Relaxed structures from a DFT study of gaseous TaCl5(AsH3); name: (arsine)pentachlorotantalum

They can include metastable forms and fragments. An ion may have rearranged or come apart. Learned potentials proposed many of the starting structures.

The neutral form of TaCl5(AsH3) (1 As, 5 Cl, 3 H and 1 Ta atoms, singlet), relaxed in ωB97X-D3(BJ):
10
pbc="F F F"
Ta 0.807 -0.882 0.261
Cl 2.219 -2.606 0.692
Cl -0.941 -2.085 -0.71
Cl 1.539 -0.334 -1.879
Cl 2.086 0.872 1.082
Cl -0.374 -0.888 2.264
As -0.98 1.115 -0.31
H -2.332 1.005 0.326
H -0.648 2.539 0.021
H -1.375 1.263 -1.747

The cation of TaCl5(AsH3) (1 As, 5 Cl, 3 H and 1 Ta atoms, charge +1, doublet), relaxed in ωB97X-D3(BJ):
10
pbc="F F F"
Ta 1.253 -1.486 -0.007
Cl -0.009 -3.207 -0.665
Cl -0.278 -0.072 -1.4
Cl 2.873 -0.855 -1.404
Cl 2.577 -2.696 1.336
Cl 0.598 -0.128 1.701
As -1.393 1.875 -0.016
H -2.405 1.064 0.723
H -1.073 3.032 0.894
H -2.142 2.472 -1.163

The anion of TaCl5(AsH3) (1 As, 5 Cl, 3 H and 1 Ta atoms, charge -1, doublet), relaxed in ωB97X-D3(BJ):
10
pbc="F F F"
Ta 0.243 -0.747 0.873
Cl -2.013 -0.387 1.672
Cl 2.449 -0.994 -0.09
Cl -0.584 -2.355 -0.651
Cl 0.858 1.415 1.675
Cl 0.808 -2.053 2.753
As -0.333 0.91 -1.158
H 0.79 1.739 -1.72
H -1.299 2.032 -0.887
H -0.918 0.44 -2.466

The neutral form of TaCl4(AsH3) (1 As, 4 Cl, 3 H and 1 Ta atoms, doublet), relaxed in ωB97X-D3(BJ):
9
pbc="F F F"
Ta -0.003 -0.739 -1.067
Cl -1.336 -2.082 0.25
Cl -1.185 1.071 -1.874
Cl 0.037 -2.125 -2.919
Cl 2.259 -0.295 -1.007
As 0.05 0.745 1.206
H 0.73 0.193 2.426
H 0.708 2.093 1.16
H -1.259 1.14 1.824

The cation of TaCl4(AsH3) (1 As, 4 Cl, 3 H and 1 Ta atoms, charge +1, singlet), relaxed in ωB97X-D3(BJ):
9
pbc="F F F"
Ta 0.076 -0.862 -0.992
Cl -1.101 -2.113 0.443
Cl -0.997 0.783 -2.063
Cl 0.211 -2.322 -2.679
Cl 2.265 -0.599 -0.604
As -0.085 0.952 1.099
H 0.522 0.524 2.397
H 0.57 2.278 0.878
H -1.461 1.358 1.523

The anion of TaCl4(AsH3) (1 As, 4 Cl, 3 H and 1 Ta atoms, charge -1, triplet), relaxed in ωB97X-D3(BJ):
9
pbc="F F F"
Ta 0.061 -0.79 -0.942
Cl -1.152 -2.248 0.516
Cl -1.134 0.918 -2.117
Cl 0.189 -2.332 -2.8
Cl 2.425 -0.558 -0.649
As -0.069 0.879 1.054
H 0.63 0.579 2.362
H 0.451 2.292 0.913
H -1.401 1.259 1.664
